Relaxed crystal structures

Y2Zn2Te (P-6m2), relaxed in r2SCAN:
{"group": "P-6m2", "cell": {"a": 4.256, "c": 7.772}, "sites": [["Y", "2g", 0, 0, 0.241], ["Zn", "1c", "1/3", "2/3", 0], ["Zn", "1e", "2/3", "1/3", 0], ["Te", "1d", "1/3", "2/3", 0.5]]}

YRhZn (Pnma), relaxed in r2SCAN:
{"group": "Pnma", "cell": {"a": 6.912, "b": 4.056, "c": 7.993}, "sites": [["Y", "4c", 0.0347, 0.25, 0.1859], ["Rh", "4c", 0.2605, 0.25, 0.8801], ["Zn", "4c", 0.1409, 0.25, 0.5652]]}

Y2ZnAl3 (Fmmm), relaxed in r2SCAN:
{"group": "Fmmm", "cell": {"a": 7.197, "b": 8.962, "c": 15.513}, "sites": [["Y", "8f", 0.25, 0.25, 0.25], ["Y", "8g", 0.2492, 0, 0], ["Zn", "8i", 0, 0, 0.1669], ["Al", "8i", 0, 0, 0.3314], ["Al", "16m", 0, 0.2477, 0.0843]]}

Y2ZnAl3 (R-3m), relaxed in r2SCAN:
{"group": "R-3m", "cell": {"a": 5.549, "c": 13.379}, "sites": [["Y", "6c", 0, 0, 0.3757], ["Zn", "3a", 0, 0, 0], ["Al", "9d", 0.5, 0, 0.5]]}

YAu3Zn2 (P63/mmc), relaxed in r2SCAN:
{"group": "P6_3/mmc", "cell": {"a": 4.465, "c": 12.87}, "sites": [["Y", "2b", 0, 0, 0.25], ["Au", "2a", 0, 0, 0], ["Au", "4f", "1/3", "2/3", 0.1303], ["Zn", "4f", "1/3", "2/3", 0.5806]]}

Y3Zn4Al7 (C2/m), relaxed in r2SCAN:
{"group": "C2/m", "cell": {"a": 15.805, "b": 4.173, "c": 9.796, "beta": 127.31}, "sites": [["Y", "2a", 0, 0, 0], ["Y", "4i", 0.3159, 0, 0.3101], ["Zn", "4i", 0.1287, 0, 0.8501], ["Zn", "4i", 0.3411, 0, 0.7292], ["Al", "2c", 0, 0, 0.5], ["Al", "4i", 0.1573, 0, 0.4237], ["Al", "4i", 0.3301, 0, 0.9729], ["Al", "4i", 0.4931, 0, 0.7092]]}

Y3ZnGa2 (P-3m1), relaxed in r2SCAN:
{"group": "P-3m1", "cell": {"a": 5.037, "c": 12.349}, "sites": [["Y", "2c", 0, 0, 0.25], ["Y", "2d", "1/3", "2/3", 0.0822], ["Y", "2d", "1/3", "2/3", 0.5824], ["Zn", "2d", "1/3", "2/3", 0.8322], ["Ga", "1a", 0, 0, 0], ["Ga", "1b", 0, 0, 0.5], ["Ga", "2d", "1/3", "2/3", 0.3274]]}

Y3ZnGa2 (Cmcm), relaxed in r2SCAN:
{"group": "Cmcm", "cell": {"a": 4.069, "b": 11.092, "c": 12.643}, "sites": [["Y", "4c", 0, 0.1402, 0.25], ["Y", "8f", 0, 0.1451, 0.5824], ["Zn", "4c", 0, 0.4273, 0.25], ["Ga", "8f", 0, 0.4286, 0.5824]]}

YAu3Zn2 (Pnma), relaxed in r2SCAN:
{"group": "Pnma", "cell": {"a": 13.04, "b": 5.266, "c": 6.851}, "sites": [["Y", "4c", 0.3637, 0.25, 0.713], ["Au", "4c", 0.2426, 0.25, 0.0659], ["Au", "4c", 0.1703, 0.25, 0.4549], ["Au", "4c", 0.0295, 0.25, 0.0931], ["Zn", "8d", 0.375, -0.0045, 0.2768]]}
